Relaxed structures from a DFT study of As on In's site in InGaAs2 (P-4m2)

They can include metastable forms and reference structures, such as a clean host or a free molecule. Learned potentials proposed many of the starting structures, and made any amorphous part.

A periodic cell (109 As, 54 Ga and 53 In atoms, charge +1, net moment 1 μB), relaxed in HSE06:
216
Lattice="12.459 -12.459 0 12.459 12.459 0 0 0 17.7673" pbc="T T T"
In 8.295 -8.292 -0.001
In 16.623 -8.292 0
In 4.162 -4.16 0.001
In 12.459 -4.165 -0.001
In 8.307 -4.148 0
In 16.611 -4.148 0
In 4.147 0.002 0.03
In 8.293 0.002 0
In 12.459 0.001 0
In 16.624 0.002 0
In 20.771 0.002 0.029
In 8.308 4.154 0
In 12.459 4.167 0
In 16.609 4.154 0
In 8.297 8.299 0
As 12.457 12.449 -0.001
As 12.459 -10.445 1.544
As 12.459 -6.258 1.59
As 8.304 -6.223 1.595
As 16.614 -6.223 1.596
As 4.166 -2.083 1.596
As 8.309 -2.073 1.594
As 12.459 -2.083 1.591
As 16.61 -2.073 1.594
As 20.753 -2.083 1.595
As 4.17 2.088 1.593
As 8.309 2.078 1.594
As 12.459 2.084 1.591
As 16.609 2.078 1.594
As 20.748 2.088 1.592
As 8.305 6.229 1.596
As 16.613 6.229 1.596
As 12.459 6.255 1.595
As 12.46 10.426 1.587
Ga 6.229 -6.231 2.963
Ga 10.382 -6.237 2.956
Ga 14.536 -6.238 2.956
Ga 2.11 -2.061 2.97
Ga 6.243 -2.079 2.969
Ga 10.386 -2.081 2.961
Ga 14.532 -2.081 2.961
Ga 18.675 -2.079 2.969
Ga 22.809 -2.061 2.97
Ga 2.109 2.04 2.955
Ga 22.81 2.04 2.954
Ga 6.245 2.075 2.97
Ga 10.386 2.074 2.961
Ga 14.532 2.074 2.961
Ga 18.673 2.075 2.97
Ga 6.23 6.228 2.963
Ga 10.381 6.228 2.96
Ga 14.537 6.228 2.96
As 10.397 -8.327 4.306
As 14.521 -8.327 4.306
As 6.23 -4.155 4.331
As 10.384 -4.161 4.326
As 14.534 -4.161 4.326
As 18.688 -4.155 4.33
As 2.08 -0.004 4.344
As 6.234 -0.001 4.331
As 10.384 -0.003 4.328
As 14.534 -0.003 4.328
As 18.684 -0.001 4.331
As 22.838 -0.004 4.344
As 6.23 4.153 4.33
As 10.383 4.154 4.328
As 14.535 4.154 4.328
As 18.688 4.153 4.33
As 10.393 8.312 4.319
As 14.526 8.312 4.319
In 12.459 -12.456 5.935
In 8.313 -8.312 5.912
In 12.459 -8.307 5.922
In 8.308 -4.152 5.923
In 12.459 -4.151 5.921
In 16.61 -4.152 5.923
In 4.15 -4.148 5.919
In 4.167 0.003 5.934
In 8.312 0.002 5.926
In 12.459 0.002 5.924
In 16.606 0.002 5.926
In 20.751 0.003 5.934
In 4.146 4.147 5.912
In 8.307 4.156 5.925
In 12.459 4.155 5.923
In 16.61 4.156 5.925
In 8.309 8.311 5.918
In 12.459 8.309 5.927
As 12.459 -10.378 7.52
As 8.308 -6.233 7.511
As 12.459 -6.229 7.513
As 16.61 -6.233 7.51
As 4.153 -2.076 7.519
As 8.306 -2.076 7.517
As 12.459 -2.075 7.516
As 16.612 -2.076 7.517
As 20.765 -2.076 7.519
As 4.153 2.082 7.519
As 8.306 2.079 7.518
As 12.459 2.079 7.517
As 16.612 2.079 7.518
As 20.765 2.082 7.519
As 8.307 6.235 7.515
As 12.459 6.232 7.517
As 16.611 6.235 7.515
As 12.459 10.384 7.52
Ga 10.381 -10.383 8.884
Ga 10.381 -6.231 8.88
Ga 14.537 -6.231 8.88
Ga 2.078 -2.08 8.884
Ga 6.231 -2.08 8.886
Ga 10.383 -2.079 8.883
Ga 14.535 -2.079 8.883
Ga 18.687 -2.08 8.885
Ga 2.077 2.076 8.884
Ga 6.231 2.076 8.886
Ga 10.383 2.074 8.884
Ga 14.535 2.074 8.884
Ga 18.687 2.076 8.886
Ga 6.229 6.226 8.883
Ga 10.381 6.226 8.883
Ga 14.537 6.226 8.883
Ga 18.689 6.226 8.883
Ga 10.381 10.379 8.884
As 10.38 -8.306 10.249
As 14.538 -8.306 10.249
As 10.381 -4.155 10.25
As 14.537 -4.155 10.25
As 2.078 -0.001 10.249
As 22.84 -0.001 10.249
As 6.224 -4.153 10.256
As 18.693 -4.153 10.255
As 6.228 -0.002 10.253
As 10.382 -0.002 10.252
As 14.536 -0.002 10.252
As 18.69 -0.002 10.253
As 6.226 4.151 10.256
As 10.381 4.151 10.252
As 14.536 4.151 10.252
As 18.691 4.151 10.256
As 10.381 8.305 10.251
As 14.537 8.305 10.251
In 12.459 -12.455 11.834
In 12.459 -8.288 11.833
In 8.305 -4.148 11.843
In 12.459 -4.144 11.841
In 16.613 -4.148 11.843
In 4.151 0.003 11.844
In 8.306 0.003 11.845
In 12.459 0.003 11.844
In 16.612 0.003 11.845
In 20.767 0.003 11.844
In 8.305 4.155 11.845
In 12.459 4.151 11.843
In 16.612 4.155 11.845
In 12.459 8.297 11.837
In 8.31 -8.307 11.85
In 16.608 -8.308 11.851
In 4.146 -4.144 11.854
In 20.771 -4.144 11.853
As 12.459 -10.373 13.424
As 8.304 -6.225 13.437
As 12.459 -6.221 13.436
As 16.614 -6.226 13.437
As 8.301 -2.073 13.441
As 12.459 -2.071 13.44
As 16.617 -2.073 13.441
As 8.302 2.079 13.442
As 12.459 2.078 13.441
As 16.616 2.079 13.442
As 8.306 6.233 13.44
As 12.459 6.229 13.438
As 16.612 6.233 13.44
As 12.459 10.384 13.428
As 4.138 -2.059 13.458
As 20.779 -2.06 13.458
As 4.142 2.069 13.454
As 20.775 2.069 13.453
Ga 10.405 -10.345 14.8
Ga 14.512 -10.346 14.802
Ga 6.229 -6.231 14.804
Ga 10.381 -6.213 14.796
Ga 14.537 -6.214 14.796
Ga 6.226 -2.079 14.81
Ga 10.381 -2.074 14.806
Ga 14.536 -2.074 14.806
Ga 18.692 -2.079 14.809
Ga 6.227 2.076 14.809
Ga 10.382 2.073 14.806
Ga 14.536 2.073 14.806
Ga 18.691 2.076 14.809
Ga 6.23 6.228 14.804
Ga 10.383 6.217 14.8
Ga 14.535 6.217 14.8
Ga 10.409 10.356 14.81
Ga 14.508 10.357 14.811
As 10.371 -8.289 16.172
As 14.547 -8.289 16.172
As 6.232 -4.155 16.173
As 18.686 -4.155 16.173
As 10.382 -4.149 16.174
As 14.536 -4.149 16.174
As 2.029 0.014 16.206
As 6.204 -0.001 16.175
As 10.375 0 16.177
As 14.542 0 16.177
As 18.713 -0.001 16.175
As 22.886 0.015 16.202
As 6.233 4.154 16.172
As 10.383 4.151 16.175
As 14.535 4.151 16.175
As 18.684 4.154 16.172
As 10.377 8.295 16.177
As 14.541 8.295 16.177
In 12.459 -8.314 17.731
In 12.459 8.319 17.749

The perfect supercell (108 As, 54 Ga and 54 In atoms), relaxed in HSE06:
216
Lattice="12.459 -12.459 0 12.459 12.459 0 0 0 17.7673" pbc="T T T"
In 8.306 -8.304 0
In 12.459 -8.304 0
In 4.153 -4.151 0
In 8.306 -4.151 0
In 12.459 -4.151 0
In 16.612 -4.151 0
In 0 0.002 0
In 4.153 0.002 0
In 8.306 0.002 0
In 12.459 0.002 0
In 16.612 0.002 0
In 20.765 0.002 0
In 4.153 4.155 0
In 8.306 4.155 0
In 12.459 4.155 0
In 16.612 4.155 0
In 8.306 8.308 0
In 12.459 8.308 0
As 12.459 -10.38 1.594
As 8.306 -6.227 1.594
As 12.459 -6.227 1.594
As 16.612 -6.227 1.594
As 4.153 -2.074 1.594
As 8.306 -2.074 1.594
As 12.459 -2.074 1.594
As 16.612 -2.074 1.594
As 20.765 -2.074 1.594
As 4.153 2.079 1.594
As 8.306 2.079 1.594
As 12.459 2.079 1.594
As 16.612 2.079 1.594
As 20.765 2.079 1.594
As 8.306 6.232 1.594
As 12.459 6.232 1.594
As 16.612 6.232 1.594
As 12.459 10.385 1.594
Ga 10.382 -6.232 2.961
Ga 14.535 -6.232 2.961
Ga 6.229 -2.079 2.961
Ga 10.382 -2.079 2.961
Ga 14.535 -2.079 2.961
Ga 18.688 -2.079 2.961
Ga 2.076 2.074 2.961
Ga 6.229 2.074 2.961
Ga 10.382 2.074 2.961
Ga 14.535 2.074 2.961
Ga 18.688 2.074 2.961
Ga 22.841 2.074 2.961
Ga 6.229 6.227 2.961
Ga 10.382 6.227 2.961
Ga 14.535 6.227 2.961
Ga 18.688 6.227 2.961
Ga 10.382 10.38 2.961
Ga 14.535 10.38 2.961
As 10.382 -8.308 4.329
As 14.535 -8.308 4.329
As 6.229 -4.155 4.329
As 10.382 -4.155 4.329
As 14.535 -4.155 4.329
As 18.688 -4.155 4.329
As 2.076 -0.002 4.329
As 6.229 -0.002 4.329
As 10.382 -0.002 4.329
As 14.535 -0.002 4.329
As 18.688 -0.002 4.329
As 22.841 -0.002 4.329
As 6.229 4.151 4.329
As 10.382 4.151 4.329
As 14.535 4.151 4.329
As 18.688 4.151 4.329
As 10.382 8.304 4.329
As 14.535 8.304 4.329
In 8.306 -8.304 5.922
In 12.459 -8.304 5.922
In 4.153 -4.151 5.922
In 8.306 -4.151 5.922
In 12.459 -4.151 5.922
In 16.612 -4.151 5.922
In 0 0.002 5.922
In 4.153 0.002 5.922
In 8.306 0.002 5.922
In 12.459 0.002 5.922
In 16.612 0.002 5.922
In 20.765 0.002 5.922
In 4.153 4.155 5.922
In 8.306 4.155 5.922
In 12.459 4.155 5.922
In 16.612 4.155 5.922
In 8.306 8.308 5.922
In 12.459 8.308 5.922
As 12.459 -10.38 7.517
As 8.306 -6.227 7.517
As 12.459 -6.227 7.517
As 16.612 -6.227 7.517
As 4.153 -2.074 7.517
As 8.306 -2.074 7.517
As 12.459 -2.074 7.517
As 16.612 -2.074 7.517
As 20.765 -2.074 7.517
As 4.153 2.079 7.517
As 8.306 2.079 7.517
As 12.459 2.079 7.517
As 16.612 2.079 7.517
As 20.765 2.079 7.517
As 8.306 6.232 7.517
As 12.459 6.232 7.517
As 16.612 6.232 7.517
As 12.459 10.385 7.517
Ga 10.382 -6.232 8.883
Ga 14.535 -6.232 8.883
Ga 6.229 -2.079 8.883
Ga 10.382 -2.079 8.883
Ga 14.535 -2.079 8.883
Ga 18.688 -2.079 8.883
Ga 2.076 2.074 8.883
Ga 6.229 2.074 8.883
Ga 10.382 2.074 8.883
Ga 14.535 2.074 8.883
Ga 18.688 2.074 8.883
Ga 22.841 2.074 8.883
Ga 6.229 6.227 8.883
Ga 10.382 6.227 8.883
Ga 14.535 6.227 8.883
Ga 18.688 6.227 8.883
Ga 10.382 10.38 8.883
Ga 14.535 10.38 8.883
As 10.382 -8.308 10.251
As 14.535 -8.308 10.251
As 6.229 -4.155 10.251
As 10.382 -4.155 10.251
As 14.535 -4.155 10.251
As 18.688 -4.155 10.251
As 2.076 -0.002 10.251
As 6.229 -0.002 10.251
As 10.382 -0.002 10.251
As 14.535 -0.002 10.251
As 18.688 -0.002 10.251
As 22.841 -0.002 10.251
As 6.229 4.151 10.251
As 10.382 4.151 10.251
As 14.535 4.151 10.251
As 18.688 4.151 10.251
As 10.382 8.304 10.251
As 14.535 8.304 10.251
In 8.306 -8.304 11.845
In 12.459 -8.304 11.845
In 4.153 -4.151 11.845
In 8.306 -4.151 11.845
In 12.459 -4.151 11.845
In 16.612 -4.151 11.845
In 0 0.002 11.845
In 4.153 0.002 11.845
In 8.306 0.002 11.845
In 12.459 0.002 11.845
In 16.612 0.002 11.845
In 20.765 0.002 11.845
In 4.153 4.155 11.845
In 8.306 4.155 11.845
In 12.459 4.155 11.845
In 16.612 4.155 11.845
In 8.306 8.308 11.845
In 12.459 8.308 11.845
As 12.459 -10.38 13.439
As 8.306 -6.227 13.439
As 12.459 -6.227 13.439
As 16.612 -6.227 13.439
As 4.153 -2.074 13.439
As 8.306 -2.074 13.439
As 12.459 -2.074 13.439
As 16.612 -2.074 13.439
As 20.765 -2.074 13.439
As 4.153 2.079 13.439
As 8.306 2.079 13.439
As 12.459 2.079 13.439
As 16.612 2.079 13.439
As 20.765 2.079 13.439
As 8.306 6.232 13.439
As 12.459 6.232 13.439
As 16.612 6.232 13.439
As 12.459 10.385 13.439
Ga 10.382 -6.232 14.806
Ga 14.535 -6.232 14.806
Ga 6.229 -2.079 14.806
Ga 10.382 -2.079 14.806
Ga 14.535 -2.079 14.806
Ga 18.688 -2.079 14.806
Ga 2.076 2.074 14.806
Ga 6.229 2.074 14.806
Ga 10.382 2.074 14.806
Ga 14.535 2.074 14.806
Ga 18.688 2.074 14.806
Ga 22.841 2.074 14.806
Ga 6.229 6.227 14.806
Ga 10.382 6.227 14.806
Ga 14.535 6.227 14.806
Ga 18.688 6.227 14.806
Ga 10.382 10.38 14.806
Ga 14.535 10.38 14.806
As 10.382 -8.308 16.174
As 14.535 -8.308 16.174
As 6.229 -4.155 16.174
As 10.382 -4.155 16.174
As 14.535 -4.155 16.174
As 18.688 -4.155 16.174
As 2.076 -0.002 16.174
As 6.229 -0.002 16.174
As 10.382 -0.002 16.174
As 14.535 -0.002 16.174
As 18.688 -0.002 16.174
As 22.841 -0.002 16.174
As 6.229 4.151 16.174
As 10.382 4.151 16.174
As 14.535 4.151 16.174
As 18.688 4.151 16.174
As 10.382 8.304 16.174
As 14.535 8.304 16.174

A periodic cell (109 As, 54 Ga and 53 In atoms, charge +2), relaxed in HSE06:
216
Lattice="12.459 -12.459 0 12.459 12.459 0 0 0 17.7673" pbc="T T T"
As 12.458 -12.455 0.002
In 8.286 -8.283 0.001
In 16.632 -8.282 0.001
In 4.173 -4.171 0
In 8.309 -4.146 0
In 16.609 -4.146 0
In 8.289 0.003 0.002
In 12.459 0.003 -0.001
In 16.629 0.003 0.002
In 8.31 4.151 0
In 16.608 4.151 0
In 8.286 8.288 0
In 4.162 0.003 0.057
In 20.756 0.002 0.057
As 12.459 -10.466 1.506
As 12.459 10.472 1.5
As 12.459 -6.259 1.597
As 8.303 -6.219 1.598
As 16.615 -6.219 1.598
As 4.184 -2.092 1.593
As 8.312 -2.073 1.594
As 12.459 -2.083 1.591
As 16.605 -2.073 1.594
As 20.734 -2.092 1.593
As 4.183 2.098 1.594
As 8.312 2.079 1.594
As 12.459 2.09 1.59
As 16.606 2.079 1.594
As 20.735 2.098 1.594
As 8.302 6.225 1.597
As 16.615 6.225 1.597
As 12.459 6.267 1.595
Ga 6.229 -6.231 2.966
Ga 10.378 -6.234 2.957
Ga 14.54 -6.234 2.957
Ga 6.258 -2.081 2.978
Ga 10.388 -2.079 2.962
Ga 14.53 -2.079 2.962
Ga 18.66 -2.081 2.978
Ga 2.133 -2.03 2.951
Ga 22.785 -2.031 2.951
Ga 2.133 2.03 2.953
Ga 22.785 2.03 2.952
Ga 6.258 2.077 2.978
Ga 10.388 2.076 2.962
Ga 14.53 2.076 2.962
Ga 18.66 2.077 2.978
Ga 6.229 6.228 2.967
Ga 10.378 6.232 2.956
Ga 14.54 6.232 2.956
As 10.407 -8.332 4.295
As 14.511 -8.332 4.295
As 6.23 -4.157 4.333
As 10.383 -4.16 4.328
As 14.535 -4.16 4.328
As 18.688 -4.156 4.333
As 2.08 0 4.345
As 6.237 -0.001 4.333
As 10.385 0 4.329
As 14.533 0 4.329
As 18.681 -0.001 4.333
As 22.838 0 4.345
As 6.23 4.154 4.333
As 10.383 4.16 4.327
As 14.534 4.16 4.327
As 18.688 4.154 4.333
As 10.407 8.332 4.292
As 14.511 8.333 4.292
In 12.459 -12.455 5.941
In 8.317 -8.316 5.907
In 12.459 -8.307 5.925
In 8.308 -4.152 5.928
In 16.61 -4.152 5.928
In 4.141 -4.137 5.906
In 12.459 -4.149 5.925
In 20.777 -4.137 5.907
In 4.174 0.003 5.937
In 8.315 0.003 5.929
In 12.459 0.003 5.926
In 16.603 0.003 5.929
In 20.744 0.003 5.937
In 4.142 4.143 5.908
In 8.309 4.158 5.927
In 12.459 4.155 5.923
In 16.609 4.158 5.927
In 12.459 8.314 5.922
As 12.459 -10.377 7.521
As 8.309 -6.236 7.509
As 12.459 -6.23 7.515
As 16.608 -6.236 7.51
As 4.15 -2.076 7.518
As 8.305 -2.075 7.52
As 12.459 -2.074 7.518
As 16.613 -2.075 7.52
As 20.768 -2.076 7.518
As 4.15 2.082 7.518
As 8.305 2.081 7.519
As 12.459 2.081 7.517
As 16.613 2.081 7.519
As 20.768 2.082 7.518
As 8.31 6.242 7.508
As 12.459 6.236 7.512
As 16.608 6.242 7.508
As 12.459 10.384 7.519
Ga 10.381 -10.383 8.884
Ga 10.38 -6.232 8.882
Ga 14.538 -6.231 8.882
Ga 6.228 -2.081 8.886
Ga 10.382 -2.078 8.884
Ga 14.536 -2.078 8.884
Ga 18.689 -2.081 8.887
Ga 2.077 2.075 8.884
Ga 6.229 2.076 8.887
Ga 10.383 2.073 8.883
Ga 14.535 2.073 8.883
Ga 18.689 2.076 8.887
Ga 6.231 6.226 8.884
Ga 10.38 6.227 8.88
Ga 14.538 6.226 8.879
Ga 18.687 6.226 8.884
Ga 10.382 10.379 8.883
Ga 14.536 10.379 8.883
As 10.38 -4.155 10.249
As 14.538 -4.155 10.25
As 2.077 -0.002 10.248
As 22.841 -0.002 10.248
As 10.38 4.152 10.248
As 14.538 4.152 10.248
As 10.38 8.306 10.249
As 14.538 8.306 10.249
As 10.38 -8.309 10.251
As 14.538 -8.309 10.251
As 6.219 -4.15 10.26
As 18.699 -4.15 10.26
As 6.224 -0.002 10.255
As 10.381 -0.001 10.251
As 14.537 -0.001 10.252
As 18.694 -0.002 10.255
As 6.218 4.147 10.26
As 18.7 4.147 10.26
In 12.459 -8.281 11.83
In 8.303 -4.148 11.841
In 12.459 -4.141 11.838
In 16.615 -4.147 11.841
In 0 0.002 11.828
In 4.146 0.003 11.844
In 8.305 0.002 11.844
In 12.459 0.002 11.841
In 16.613 0.002 11.844
In 20.771 0.003 11.844
In 12.459 4.144 11.837
In 8.303 4.151 11.84
In 16.615 4.151 11.84
In 12.459 8.284 11.828
In 8.319 -8.315 11.862
In 16.599 -8.315 11.862
In 4.139 -4.14 11.861
In 8.32 8.32 11.861
As 12.459 -10.375 13.423
As 8.303 -6.226 13.436
As 12.459 -6.218 13.436
As 16.614 -6.226 13.436
As 8.297 -2.073 13.442
As 12.459 -2.071 13.441
As 16.621 -2.073 13.442
As 8.297 2.077 13.442
As 12.459 2.075 13.44
As 16.621 2.077 13.442
As 8.303 6.23 13.434
As 12.459 6.222 13.433
As 16.615 6.23 13.434
As 12.459 10.378 13.421
As 4.125 -2.049 13.475
As 20.793 -2.049 13.476
As 4.124 2.054 13.475
As 20.794 2.054 13.476
Ga 10.431 -10.327 14.817
Ga 14.488 -10.327 14.817
Ga 10.38 -6.203 14.79
Ga 14.538 -6.203 14.79
Ga 6.224 -2.083 14.812
Ga 10.38 -2.073 14.805
Ga 14.538 -2.073 14.805
Ga 18.694 -2.083 14.812
Ga 6.223 2.078 14.811
Ga 10.38 2.067 14.804
Ga 14.538 2.067 14.804
Ga 18.695 2.078 14.811
Ga 6.229 6.227 14.801
Ga 10.38 6.196 14.787
Ga 14.538 6.196 14.787
Ga 18.688 6.227 14.801
Ga 10.431 10.321 14.815
Ga 14.488 10.32 14.814
As 10.365 -8.275 16.176
As 14.554 -8.275 16.176
As 6.236 -4.158 16.171
As 18.682 -4.158 16.171
As 10.382 -4.148 16.175
As 14.536 -4.147 16.175
As 6.192 -0.002 16.174
As 10.371 -0.002 16.178
As 14.547 -0.002 16.178
As 18.726 -0.002 16.174
As 10.382 4.143 16.173
As 14.536 4.143 16.173
As 6.236 4.154 16.171
As 18.682 4.154 16.171
As 10.364 8.27 16.173
As 14.554 8.27 16.173
As 1.984 -0.004 16.263
As 22.933 -0.004 16.263
In 12.459 -8.29 17.712
In 12.459 8.294 17.708
In 12.459 -4.165 17.765
In 12.459 4.171 17.764

A periodic cell (109 As, 54 Ga and 53 In atoms, charge +1, net moment 1 μB), relaxed in HSE06:
216
Lattice="12.459 -12.459 0 12.459 12.459 0 0 0 17.7673" pbc="T T T"
In 8.295 -8.292 -0.001
In 16.623 -8.292 -0.001
In 4.162 -4.16 0
In 12.459 -4.165 -0.001
In 8.307 -4.148 0
In 16.611 -4.148 0
In 4.147 0.002 0.029
In 8.293 0.002 -0.001
In 12.459 0.001 -0.001
In 16.624 0.002 -0.001
In 20.771 0.003 0.028
In 8.308 4.154 0
In 12.459 4.167 0
In 16.61 4.154 0
In 8.297 8.299 0
As 12.458 12.45 -0.001
As 12.46 -10.444 1.546
As 12.459 -6.257 1.589
As 8.304 -6.223 1.595
As 16.614 -6.223 1.595
As 4.166 -2.083 1.595
As 8.309 -2.073 1.594
As 12.459 -2.083 1.591
As 16.609 -2.073 1.594
As 20.753 -2.083 1.595
As 4.17 2.089 1.593
As 8.309 2.079 1.593
As 12.459 2.085 1.591
As 16.609 2.079 1.593
As 20.749 2.088 1.592
As 8.305 6.229 1.596
As 16.613 6.229 1.596
As 12.459 6.255 1.594
As 12.46 10.427 1.586
Ga 6.229 -6.231 2.963
Ga 10.382 -6.237 2.956
Ga 14.536 -6.237 2.956
Ga 2.11 -2.06 2.97
Ga 6.243 -2.079 2.969
Ga 10.386 -2.081 2.96
Ga 14.532 -2.081 2.96
Ga 18.675 -2.079 2.969
Ga 22.809 -2.059 2.969
Ga 2.109 2.041 2.955
Ga 22.81 2.041 2.954
Ga 6.245 2.076 2.97
Ga 10.386 2.074 2.961
Ga 14.532 2.074 2.961
Ga 18.673 2.076 2.969
Ga 6.23 6.228 2.963
Ga 10.381 6.229 2.959
Ga 14.537 6.229 2.959
As 10.397 -8.326 4.306
As 14.521 -8.326 4.307
As 6.23 -4.155 4.33
As 10.384 -4.161 4.325
As 14.534 -4.161 4.325
As 18.688 -4.154 4.33
As 2.08 -0.003 4.344
As 6.234 -0.001 4.331
As 10.384 -0.003 4.328
As 14.533 -0.003 4.327
As 18.684 -0.001 4.331
As 22.838 -0.003 4.343
As 6.23 4.153 4.33
As 10.383 4.154 4.327
As 14.535 4.154 4.327
As 18.688 4.153 4.33
As 10.393 8.313 4.318
As 14.525 8.313 4.318
In 12.459 -12.456 5.935
In 8.313 -8.311 5.912
In 12.459 -8.307 5.921
In 8.308 -4.152 5.923
In 12.459 -4.15 5.921
In 16.61 -4.152 5.922
In 4.15 -4.147 5.918
In 4.167 0.003 5.934
In 8.312 0.002 5.925
In 12.459 0.002 5.924
In 16.606 0.002 5.925
In 20.751 0.003 5.933
In 4.146 4.148 5.912
In 8.307 4.156 5.924
In 12.459 4.155 5.923
In 16.61 4.156 5.924
In 8.31 8.312 5.918
In 12.459 8.31 5.927
As 12.459 -10.377 7.519
As 8.308 -6.232 7.51
As 12.459 -6.229 7.513
As 16.61 -6.232 7.51
As 4.153 -2.076 7.518
As 8.306 -2.075 7.517
As 12.459 -2.075 7.516
As 16.612 -2.075 7.517
As 20.765 -2.076 7.518
As 4.153 2.082 7.519
As 8.306 2.08 7.518
As 12.459 2.079 7.517
As 16.612 2.08 7.517
As 20.765 2.082 7.518
As 8.307 6.235 7.514
As 12.459 6.232 7.517
As 16.611 6.235 7.514
As 12.459 10.384 7.52
Ga 10.381 -10.383 8.884
Ga 10.381 -6.23 8.88
Ga 14.537 -6.23 8.88
Ga 2.078 -2.079 8.884
Ga 6.231 -2.08 8.885
Ga 10.383 -2.078 8.883
Ga 14.535 -2.078 8.883
Ga 18.687 -2.08 8.885
Ga 2.078 2.076 8.884
Ga 6.231 2.076 8.886
Ga 10.383 2.074 8.884
Ga 14.535 2.074 8.884
Ga 18.687 2.076 8.886
Ga 6.229 6.226 8.883
Ga 10.381 6.226 8.883
Ga 14.537 6.226 8.883
Ga 18.688 6.226 8.883
Ga 10.381 10.38 8.884
As 10.38 -8.306 10.249
As 14.538 -8.306 10.249
As 10.381 -4.154 10.249
As 14.537 -4.154 10.249
As 2.078 -0.001 10.249
As 22.84 -0.001 10.249
As 6.224 -4.152 10.255
As 18.693 -4.152 10.255
As 6.228 -0.001 10.253
As 10.382 -0.001 10.251
As 14.536 -0.001 10.251
As 18.689 -0.001 10.253
As 6.226 4.151 10.256
As 10.381 4.152 10.252
As 14.536 4.152 10.252
As 18.691 4.151 10.256
As 10.381 8.306 10.251
As 14.537 8.305 10.251
In 12.459 -12.455 11.833
In 12.459 -8.288 11.833
In 8.304 -4.148 11.843
In 12.459 -4.143 11.84
In 16.613 -4.148 11.842
In 4.151 0.004 11.843
In 8.306 0.003 11.845
In 12.459 0.004 11.843
In 16.612 0.003 11.845
In 20.767 0.004 11.843
In 8.305 4.155 11.845
In 12.459 4.151 11.843
In 16.612 4.155 11.845
In 12.459 8.298 11.836
In 8.31 -8.307 11.85
In 16.608 -8.307 11.851
In 4.146 -4.144 11.853
In 20.771 -4.144 11.853
As 12.459 -10.373 13.424
As 8.304 -6.225 13.437
As 12.459 -6.22 13.436
As 16.614 -6.225 13.437
As 8.301 -2.072 13.441
As 12.459 -2.071 13.44
As 16.616 -2.072 13.441
As 8.302 2.079 13.442
As 12.459 2.078 13.441
As 16.616 2.079 13.442
As 8.306 6.234 13.439
As 12.459 6.23 13.438
As 16.612 6.234 13.439
As 12.459 10.385 13.428
As 4.138 -2.059 13.458
As 20.779 -2.06 13.457
As 4.142 2.069 13.454
As 20.775 2.07 13.453
Ga 10.405 -10.346 14.801
Ga 14.512 -10.346 14.802
Ga 6.229 -6.23 14.804
Ga 10.381 -6.214 14.796
Ga 14.537 -6.213 14.796
Ga 6.226 -2.079 14.809
Ga 10.381 -2.073 14.806
Ga 14.536 -2.074 14.806
Ga 18.691 -2.079 14.809
Ga 6.227 2.077 14.809
Ga 10.382 2.073 14.806
Ga 14.536 2.073 14.806
Ga 18.691 2.077 14.809
Ga 6.23 6.229 14.804
Ga 10.383 6.217 14.8
Ga 14.535 6.217 14.8
Ga 10.408 10.357 14.81
Ga 14.508 10.356 14.81
As 10.371 -8.289 16.171
As 14.547 -8.289 16.172
As 6.232 -4.155 16.173
As 18.686 -4.155 16.173
As 10.382 -4.149 16.174
As 14.535 -4.149 16.174
As 2.03 0.014 16.204
As 6.204 -0.001 16.175
As 10.375 0 16.177
As 14.542 0 16.177
As 18.713 -0.001 16.175
As 22.887 0.014 16.202
As 6.233 4.154 16.172
As 10.383 4.151 16.174
As 14.535 4.151 16.174
As 18.684 4.154 16.172
As 10.376 8.296 16.177
As 14.542 8.295 16.177
In 12.459 -8.314 17.731
In 12.459 8.319 17.748
